Relaxed structures from a DFT study of the aqueous cleavage of the Sn-O bond of Sn(OH)3-OSn(OH)2CH3 (a cluster model of a tin-oxo resist) by HCl; 3 further explicit waters, its parts already together

They can include metastable forms and fragments. Learned potentials proposed many of the starting structures.

The reactants' complex (1 C, 1 Cl, 15 H, 9 O and 2 Sn atoms, singlet), relaxed in B3LYP-D4 in a continuum of water:
28
pbc="F F F"
C -2.135 -0.402 -2.886
Sn -0.967 -0.641 -1.14
O -0.431 -2.211 -0.025
O 0.949 -1.047 -2.163
O -0.076 0.882 -0.107
Sn 0.571 0.826 2.038
O -1.435 0.781 2.3
O 1.486 -0.914 1.621
O 1.052 0.918 4.003
Cl 2.166 2.561 -1.376
O 2.968 -0.445 -0.674
O -2.651 -0.21 0.271
O 1.524 2.535 1.711
H -1.555 -0.785 -3.735
H -3.063 -0.968 -2.738
H -2.337 0.673 -2.988
H -1.153 -2.494 0.56
H 1.062 -0.592 -3.014
H -1.675 0.611 3.226
H 0.875 -1.498 1.115
H 0.786 0.109 4.467
H 0.583 1.397 -0.647
H 2.554 -0.603 0.211
H 2.911 0.528 -0.806
H -2.291 0.135 1.159
H -3.243 -0.957 0.463
H 1.787 -0.85 -1.605
H 1.738 2.662 0.758

The products' complex (1 C, 1 Cl, 15 H, 9 O and 2 Sn atoms, singlet), relaxed in B3LYP-D4 in a continuum of water:
28
pbc="F F F"
C 1.318 0.406 -3.808
Sn 1.283 -0.316 -1.809
O 2.996 -1.426 -1.566
O 0.174 -1.855 -1.077
O -0.806 0.659 -1.601
Sn -1.576 -0.12 2.281
O -0.482 -0.248 3.985
O -0.167 -1.595 1.46
O -2.764 1.46 2.76
Cl -3.048 -1.919 3.047
O -0.064 1.368 1.609
O 1.666 0.893 -0.22
O -2.274 -0.162 0.36
H 1.074 1.476 -3.787
H 0.563 -0.149 -4.381
H 2.322 0.237 -4.219
H 3.694 -1.126 -2.169
H 0.652 -2.693 -1.188
H 0.169 0.471 3.999
H 0.721 -1.546 1.851
H -2.769 1.603 3.719
H -0.78 1.628 -1.574
H -0.47 2.212 1.35
H -0.049 -1.685 0.447
H 0.612 1.135 0.875
H 2.541 0.702 0.155
H -1.374 0.367 -0.81
H -3.163 0.224 0.311

An intermediate (1 C, 1 Cl, 15 H, 9 O and 2 Sn atoms, singlet), relaxed in B3LYP-D4 in a continuum of water:
28
pbc="F F F"
C -0.903 -3.658 -0.208
Sn -0.542 -1.614 0.238
O -1.716 -0.305 1.236
O -1.786 -1.009 -1.621
O 0.742 -0.357 -0.794
Sn 0.682 1.842 -1.105
O -1.259 1.507 -1.678
O 2.529 1.871 -0.266
O 0.43 3.855 -1.237
Cl 1.595 1.516 -3.361
O 1.761 0.831 2.38
O 0.879 -1.593 1.724
O -0.202 1.871 0.939
H -0.618 -4.25 0.671
H -1.969 -3.771 -0.443
H -0.282 -3.916 -1.076
H -2.59 -0.22 0.821
H -2.737 -1.187 -1.533
H -1.461 1.979 -2.501
H 2.496 1.563 0.66
H 1.286 4.305 -1.163
H 1.664 -0.58 -0.581
H 1.467 -0.116 2.244
H 0.502 1.612 1.603
H 1.867 0.955 3.335
H 0.747 -2.292 2.383
H -1.682 -0.002 -1.732
H -0.901 1.164 1.065
